Relaxed structures from a DFT study of Sc on Zr's site next to interstitial H in ZrO2 (P21/c)

They can include metastable forms, forms that only their symmetry keeps from distorting, and reference structures, such as a clean host or a free molecule. Many lattices were held, and may come from another functional. Learned potentials proposed many of the starting structures, and made any amorphous part.

A supercell with the defect (1 H, 48 O, 1 Sc and 23 Zr atoms), relaxed in r2SCAN:
73
Lattice="-6.0151 5.2249 5.2704 -6.0151 -5.2249 5.2704 3.43 0 10.5114" pbc="T T T"
O -3.512 0.847 3.468
Zr -1.767 -0.221 3.739
Zr -4.66 -2.85 4.149
Zr -4.689 2.398 4.151
O -2.928 -1.762 4.437
O -1.11 1.269 5.141
O -5.755 -1.271 5.382
O -0.621 -1.264 5.384
O -5.77 3.956 5.379
O -3.934 -3.478 6.093
O -3.934 1.76 6.076
Zr -2.194 -2.392 6.377
Zr -2.186 2.825 6.354
Zr -5.1 0.224 6.793
Zr 0.035 0.221 6.799
O -3.377 -0.864 7.072
O -6.68 -3.9 7.786
O -6.699 1.334 7.783
O -1.544 1.355 7.773
O -6.253 -1.358 8.004
O -1.058 -1.349 8.015
O -6.206 3.873 8.016
O -4.361 -4.359 8.719
O -9.531 0.848 8.734
O -4.364 0.87 8.709
O 0.766 0.856 8.739
Zr -7.786 -0.176 9.041
Zr -2.618 -0.22 9.001
Zr 2.52 -0.221 8.98
Zr -5.545 -2.831 9.425
Zr -5.536 2.399 9.427
O -8.939 -1.763 9.639
O -3.822 -1.732 9.7
O -3.818 3.487 9.698
O -7.121 1.273 10.423
O -1.951 1.27 10.409
O -6.641 -1.256 10.647
O -1.48 -1.266 10.638
O -4.789 1.748 11.341
O -4.814 -3.467 11.354
O 0.351 1.818 11.394
Zr -3.056 -2.399 11.623
Zr -3.046 2.847 11.618
Zr -0.819 0.224 12.046
Zr -11.109 0.199 12.074
Zr -5.96 0.222 12.064
O -9.375 -0.87 12.331
O -4.228 -0.862 12.329
O 0.921 -0.849 12.313
O -4.247 4.364 12.338
O -2.393 1.346 13.032
O -2.456 -3.856 13.067
O -7.541 1.34 13.053
O -7.055 -1.343 13.274
O -1.89 -1.342 13.255
O -1.929 3.877 13.261
O -5.209 0.859 13.975
Zr -3.464 -0.229 14.236
Zr -8.627 -0.213 14.278
Zr -6.406 -2.801 14.698
Zr -6.402 2.366 14.714
O -4.635 -1.768 14.95
O -4.674 3.476 14.969
O -2.829 -3.958 15.686
O -8.018 1.293 15.678
O -2.834 1.255 15.669
O -7.52 -1.257 15.889
O -5.634 1.698 16.603
Zr -3.857 -2.462 16.854
H -4.781 0.104 16.948
Zr -3.938 2.836 16.878
Sc -6.998 0.248 17.339
O -5.035 -0.706 17.442

A supercell with the defect (1 H, 48 O, 1 Sc and 23 Zr atoms), relaxed in HSE06:
73
Lattice="-6.0151 5.2249 5.2704 -6.0151 -5.2249 5.2704 3.43 0 10.5114" pbc="T T T"
O -3.5 0.868 3.448
Zr -1.769 -0.224 3.737
Zr -4.651 -2.852 4.152
Zr -4.686 2.396 4.153
O -2.94 -1.742 4.459
O -1.099 1.273 5.133
O -5.766 -1.271 5.39
O -0.634 -1.264 5.392
O -5.782 3.956 5.385
O -3.923 -3.497 6.075
O -3.924 1.744 6.058
Zr -2.198 -2.389 6.378
Zr -2.19 2.829 6.352
Zr -5.096 0.227 6.794
Zr 0.037 0.225 6.8
O -3.39 -0.883 7.094
O -6.668 -3.902 7.777
O -6.688 1.33 7.774
O -1.534 1.355 7.764
O -6.264 -1.361 8.013
O -1.071 -1.348 8.022
O -6.217 3.873 8.024
O -4.352 -4.343 8.701
O -9.517 0.867 8.719
O -4.354 0.888 8.69
O 0.774 0.871 8.718
Zr -7.784 -0.176 9.042
Zr -2.623 -0.222 9.001
Zr 2.515 -0.222 8.976
Zr -5.541 -2.833 9.427
Zr -5.533 2.397 9.428
O -8.951 -1.742 9.659
O -3.832 -1.715 9.72
O -3.833 3.505 9.718
O -7.11 1.275 10.415
O -1.941 1.27 10.401
O -1.492 -1.266 10.646
O -6.653 -1.256 10.655
O -4.804 -3.484 11.336
O -4.78 1.73 11.321
O 0.365 1.797 11.369
Zr -3.059 -2.396 11.623
Zr -3.053 2.848 11.614
Zr -0.816 0.226 12.048
Zr -11.106 0.2 12.075
Zr -5.957 0.225 12.067
O -4.24 -0.879 12.348
O 0.909 -0.869 12.335
O -9.387 -0.888 12.352
O -4.258 4.347 12.355
O -7.531 1.339 13.046
O -2.382 1.343 13.023
O -2.446 -3.856 13.062
O -7.067 -1.341 13.281
O -1.901 -1.339 13.262
O -1.943 3.875 13.268
O -5.198 0.878 13.954
Zr -3.469 -0.23 14.233
Zr -8.633 -0.215 14.277
Zr -6.404 -2.803 14.699
Zr -6.398 2.365 14.716
O -4.644 -1.751 14.966
O -4.687 3.495 14.989
O -2.818 -3.955 15.68
O -8.007 1.296 15.67
O -2.819 1.257 15.659
O -7.534 -1.263 15.893
O -5.618 1.682 16.581
Zr -3.853 -2.464 16.847
Zr -3.942 2.838 16.875
H -4.78 0.087 16.963
Sc -6.994 0.249 17.342
O -5.037 -0.717 17.458

A supercell with the defect (1 H, 48 O, 1 Sc and 23 Zr atoms), relaxed in PBEsol:
73
Lattice="-6.0151 5.2249 5.2704 -6.0151 -5.2249 5.2704 3.43 0 10.5114" pbc="T T T"
O -3.503 0.859 3.456
Zr -1.765 -0.229 3.737
Zr -4.662 -2.858 4.15
Zr -4.692 2.39 4.151
O -2.937 -1.752 4.448
O -1.108 1.269 5.139
O -5.757 -1.269 5.384
O -0.624 -1.264 5.384
O -5.775 3.957 5.379
O -3.926 -3.486 6.084
O -3.928 1.752 6.067
Zr -2.191 -2.385 6.375
Zr -2.186 2.833 6.353
Zr -5.101 0.23 6.795
Zr 0.032 0.229 6.796
O -3.383 -0.874 7.082
O -6.678 -3.898 7.783
O -6.691 1.336 7.783
O -1.541 1.355 7.771
O -6.254 -1.359 8.008
O -1.06 -1.353 8.015
O -6.209 3.874 8.016
O -4.353 -4.352 8.711
O -9.523 0.857 8.724
O -4.354 0.877 8.702
O 0.771 0.863 8.728
Zr -7.782 -0.183 9.041
Zr -2.613 -0.23 9.002
Zr 2.518 -0.226 8.98
Zr -5.547 -2.839 9.425
Zr -5.536 2.392 9.427
O -8.949 -1.752 9.652
O -3.827 -1.726 9.709
O -3.825 3.495 9.708
O -7.117 1.272 10.422
O -1.948 1.267 10.408
O -6.643 -1.257 10.649
O -1.481 -1.268 10.64
O -4.806 -3.476 11.345
O -4.782 1.74 11.332
O 0.36 1.808 11.381
Zr -3.055 -2.392 11.623
Zr -3.047 2.852 11.618
Zr -0.821 0.23 12.046
Zr -11.112 0.208 12.074
Zr -5.961 0.227 12.064
O -9.384 -0.879 12.342
O -4.235 -0.872 12.338
O 0.91 -0.864 12.323
O -4.255 4.356 12.346
O -2.391 1.345 13.03
O -2.456 -3.857 13.066
O -7.537 1.339 13.052
O -7.059 -1.344 13.275
O -1.893 -1.343 13.256
O -1.935 3.876 13.262
O -5.2 0.866 13.964
Zr -3.462 -0.237 14.239
Zr -8.625 -0.221 14.277
Zr -6.408 -2.81 14.697
Zr -6.402 2.355 14.713
O -4.643 -1.761 14.957
O -4.684 3.483 14.98
O -2.827 -3.956 15.685
O -8.012 1.291 15.678
O -2.827 1.256 15.665
O -7.524 -1.26 15.89
O -5.612 1.669 16.59
Zr -3.856 -2.449 16.853
Zr -3.933 2.841 16.877
H -4.814 0.152 16.961
Sc -7.005 0.248 17.34
O -5.029 -0.7 17.451

A supercell with the defect (1 H, 48 O, 1 Sc and 23 Zr atoms), relaxed in RPBE:
73
Lattice="-6.0151 5.2249 5.2704 -6.0151 -5.2249 5.2704 3.43 0 10.5114" pbc="T T T"
O -3.53 0.818 3.498
Zr -1.764 -0.224 3.739
Zr -4.661 -2.853 4.15
Zr -4.69 2.397 4.152
O -2.909 -1.793 4.407
O -1.122 1.265 5.149
O -5.744 -1.267 5.375
O -0.609 -1.261 5.378
O -5.758 3.959 5.372
O -3.954 -3.445 6.124
O -3.953 1.79 6.106
Zr -2.191 -2.389 6.377
Zr -2.184 2.828 6.354
Zr -5.103 0.226 6.794
Zr 0.033 0.225 6.8
O -3.356 -0.832 7.041
O -6.692 -3.896 7.793
O -6.711 1.339 7.791
O -1.557 1.36 7.782
O -6.241 -1.36 7.996
O -1.046 -1.354 8.009
O -6.194 3.869 8.009
O -4.38 -4.39 8.749
O -4.384 0.838 8.74
O -9.548 0.817 8.766
O 0.747 0.826 8.769
Zr -7.783 -0.181 9.042
Zr -2.615 -0.222 9.001
Zr 2.521 -0.224 8.98
Zr -5.548 -2.833 9.425
Zr -5.54 2.396 9.428
O -8.922 -1.791 9.614
O -3.803 -1.763 9.669
O -3.799 3.455 9.667
O -7.133 1.267 10.432
O -1.964 1.265 10.417
O -6.628 -1.254 10.64
O -1.467 -1.263 10.632
O -4.832 -3.438 11.382
O -4.809 1.779 11.371
O 0.333 1.849 11.424
Zr -3.053 -2.397 11.623
Zr -3.045 2.848 11.617
Zr -0.821 0.227 12.046
Zr -11.112 0.201 12.074
Zr -5.963 0.225 12.065
O -9.356 -0.838 12.3
O -4.208 -0.831 12.297
O 0.94 -0.817 12.282
O -4.229 4.394 12.307
O -2.405 1.349 13.039
O -2.467 -3.854 13.072
O -7.553 1.344 13.06
O -1.876 -1.348 13.247
O -7.044 -1.347 13.267
O -1.919 3.873 13.255
O -5.227 0.827 14.005
Zr -3.462 -0.232 14.235
Zr -8.626 -0.215 14.277
Zr -6.41 -2.802 14.698
Zr -6.405 2.364 14.715
O -4.619 -1.799 14.919
O -4.655 3.444 14.938
O -2.84 -3.964 15.692
O -8.03 1.287 15.684
O -2.846 1.251 15.675
O -7.509 -1.254 15.883
O -5.652 1.727 16.633
Zr -3.856 -2.462 16.853
H -4.765 0.136 16.942
Zr -3.936 2.84 16.878
Sc -7.003 0.247 17.34
O -5.026 -0.689 17.418
